Relaxed structures: P63/mmc Hf(0001) on P-6m2 MoP(0001)

7 cells of Hf(0001) on 7 of MoP(0001), with [5-1-40] along [5-4-10]; the film is strained by +1.5% and +1.5% in the plane and −0.5% along its normal. The learned potential PET-MAD placed the film on the substrate, for up to three pairs of terminations. DFT then relaxed up to 6 Å on each side of the interface, with the rest of the substrate held and the rest of the film rigid, and the same atoms of each slab alone.

The interface (Hf35Mo28P28), relaxed in r2SCAN+rVV10:
91
Lattice="-1.6146 8.3897 0 -6.4584 -5.5932 0 0 0 36" pbc="T T F"
Mo -6.457 -5.592 6.542
Mo -4.842 -2.796 6.542
Mo -6.457 0.001 6.542
Mo -3.228 0.001 6.542
Mo -4.842 2.797 6.542
Mo -1.613 2.797 6.542
Mo -3.228 5.594 6.542
P -6.458 -3.727 7.97
P -4.843 -0.93 7.97
P -1.614 -0.93 7.97
P -6.458 1.867 7.97
P -3.228 1.866 7.97
P -4.843 4.663 7.97
P -1.614 4.663 7.97
Mo -4.844 -2.796 9.636
Mo -6.458 0 9.636
Mo -3.229 0 9.636
Mo 0 0 9.636
Mo -4.844 2.797 9.636
Mo -1.614 2.797 9.636
Mo -3.229 5.593 9.636
P -6.458 -3.729 11.215
P -4.844 -0.932 11.215
P -1.615 -0.932 11.215
P -6.458 1.864 11.215
P -3.229 1.864 11.215
P -4.844 4.661 11.215
P -1.615 4.661 11.215
Mo -6.456 -5.591 12.82
Mo -4.843 -2.793 12.821
Mo -6.456 0.003 12.82
Mo -3.227 0.004 12.819
Mo -4.844 2.8 12.821
Mo -1.617 2.797 12.82
Mo -3.229 5.596 12.822
P -6.459 -3.729 14.409
P -4.839 -0.929 14.409
P -1.609 -0.932 14.412
P -6.459 1.862 14.411
P -3.233 1.867 14.411
P -4.845 4.665 14.412
P -1.614 4.655 14.408
Mo -6.451 -5.588 15.992
Mo -4.851 -2.785 15.992
Mo -6.457 -0.004 15.985
Mo -3.225 0.009 15.987
Mo -4.852 2.802 15.989
Mo -1.621 2.793 15.992
Mo -3.227 5.593 15.997
P -6.466 -3.72 17.587
P -4.833 -0.91 17.566
P -1.599 -0.918 17.564
P -6.46 1.845 17.569
P -3.258 1.874 17.573
P -1.607 4.639 17.569
P -4.869 4.671 17.564
Hf -3.23 5.576 19.328
Hf -4.861 -2.697 19.42
Hf -6.444 -0.058 19.444
Hf -3.167 0.023 19.417
Hf -1.695 2.75 19.441
Hf -8.002 2.778 19.426
Hf -4.929 2.831 19.429
Hf -7.122 -1.866 22.033
Hf -4.336 -0.735 22.023
Hf -1.316 0.54 21.998
Hf -6.273 4.329 22.015
Hf -6.758 1.347 22.06
Hf -3.682 2.432 22.071
Hf -3.329 5.681 22.177
Hf -5.368 -2.182 24.495
Hf -2.37 -0.984 24.495
Hf -4.907 1.014 24.495
Hf -1.909 2.212 24.495
Hf -7.444 3.011 24.495
Hf -4.446 4.21 24.495
Hf -1.447 5.408 24.495
Hf -4.678 -3.916 27.048
Hf -4.217 -0.72 27.048
Hf -1.218 0.478 27.048
Hf -6.754 1.277 27.048
Hf -3.756 2.476 27.048
Hf -0.757 3.674 27.048
Hf -3.294 5.672 27.048
Hf -5.371 -2.186 29.449
Hf -2.372 -0.988 29.449
Hf -4.91 1.01 29.449
Hf -1.911 2.208 29.449
Hf -7.447 3.008 29.449
Hf -4.448 4.206 29.449
Hf -1.45 5.405 29.449

The strained slab of P63/mmc Hf(0001) alone (Hf35), relaxed in r2SCAN+rVV10:
35
Lattice="-1.6146 8.3897 0 -6.4584 -5.5932 0 0 0 23.04" pbc="T T F"
Hf -5.366 -2.177 6.631
Hf -2.368 -0.979 6.631
Hf -4.905 1.019 6.631
Hf -1.907 2.217 6.631
Hf -7.443 3.016 6.631
Hf -4.444 4.215 6.632
Hf -1.445 5.414 6.631
Hf -4.693 -3.923 8.98
Hf -4.231 -0.727 8.98
Hf -1.233 0.471 8.98
Hf -6.768 1.271 8.98
Hf -3.77 2.469 8.981
Hf -0.772 3.668 8.98
Hf -3.309 5.665 8.98
Hf -5.378 -2.205 11.519
Hf -2.38 -1.007 11.519
Hf -4.917 0.991 11.519
Hf -1.919 2.189 11.519
Hf -7.454 2.988 11.519
Hf -4.456 4.187 11.519
Hf -1.457 5.385 11.519
Hf -4.688 -3.939 14.071
Hf -4.227 -0.743 14.071
Hf -1.228 0.455 14.071
Hf -6.764 1.254 14.071
Hf -3.766 2.453 14.071
Hf -0.767 3.651 14.071
Hf -3.304 5.649 14.071
Hf -5.381 -2.209 16.472
Hf -2.382 -1.01 16.472
Hf -4.92 0.987 16.472
Hf -1.921 2.186 16.472
Hf -7.457 2.985 16.472
Hf -4.458 4.183 16.472
Hf -1.46 5.382 16.472

The interface (Hf35Mo28P28), relaxed in r2SCAN+rVV10:
91
Lattice="-1.6146 8.3897 0 -6.4584 -5.5932 0 0 0 38.4" pbc="T T F"
P -6.458 -3.731 7.511
P -4.843 -0.935 7.511
P -1.614 -0.935 7.511
P -6.458 1.862 7.511
P -3.228 1.862 7.511
P -4.843 4.659 7.511
P -1.614 4.659 7.511
Mo -4.844 -2.8 9.102
Mo -6.459 -0.003 9.102
Mo -3.23 -0.003 9.102
Mo -4.844 2.793 9.102
Mo -1.615 2.793 9.102
Mo -3.23 5.59 9.102
Mo -1.615 8.386 9.102
P -6.458 -3.729 10.69
P -4.844 -0.932 10.69
P -1.615 -0.932 10.69
P -6.458 1.864 10.69
P -3.229 1.864 10.69
P -4.844 4.661 10.69
P -1.614 4.661 10.69
Mo -4.844 -2.797 12.286
Mo -6.458 0 12.286
Mo -3.229 0 12.286
Mo 0 0 12.286
Mo -4.844 2.797 12.286
Mo -1.615 2.797 12.286
Mo -3.229 5.593 12.286
P -6.466 -3.721 13.868
P -4.844 -0.933 13.874
P -1.62 -0.94 13.868
P -6.448 1.867 13.869
P -3.228 1.853 13.87
P -4.853 4.661 13.873
P -1.608 4.669 13.873
Mo -0.002 -0.001 15.432
Mo -1.631 2.814 15.449
Mo -3.236 5.575 15.449
Mo -4.866 -2.783 15.46
Mo -6.444 0.014 15.46
Mo -3.228 -0.014 15.464
Mo -4.824 2.801 15.453
P -6.527 -3.744 17.04
P -1.572 -0.983 17.042
P -6.433 1.926 17.049
P -4.842 -0.936 17.149
P -3.207 1.82 17.11
P -4.894 4.666 17.095
P -1.59 4.704 17.097
Mo -5.04 -2.871 18.638
Mo -3.065 -0.136 18.644
Mo -6.425 0.191 18.636
Mo -4.788 2.804 18.637
Mo -1.63 2.854 18.631
Mo -3.266 5.545 18.633
Mo -1.617 8.384 18.592
Hf -3.898 -2.602 20.922
Hf -6.741 -0.965 20.925
Hf -3.898 0.687 20.933
Hf -0.764 1.582 20.904
Hf -6.315 2.609 20.907
Hf -3.232 3.699 20.889
Hf -2.634 6.922 20.915
Hf -5.978 -2.476 23.417
Hf -2.99 -1.21 23.414
Hf -5.58 0.754 23.411
Hf -2.55 1.954 23.425
Hf -5.075 3.957 23.428
Hf -2.073 5.142 23.427
Hf -1.621 8.351 23.484
Hf -4.15 -2.697 25.897
Hf -6.687 -0.7 25.897
Hf -3.689 0.499 25.897
Hf -0.69 1.697 25.897
Hf -6.226 2.496 25.897
Hf -3.227 3.695 25.897
Hf -2.766 6.891 25.897
Hf -5.997 -2.434 28.449
Hf -2.998 -1.235 28.449
Hf -5.536 0.762 28.449
Hf -2.537 1.961 28.449
Hf -5.074 3.958 28.449
Hf -2.076 5.157 28.449
Hf -1.614 8.353 28.449
Hf -4.152 -2.701 30.85
Hf -6.69 -0.703 30.85
Hf -3.691 0.495 30.85
Hf -0.692 1.694 30.85
Hf -6.228 2.493 30.85
Hf -3.23 3.691 30.85
Hf -2.768 6.887 30.85
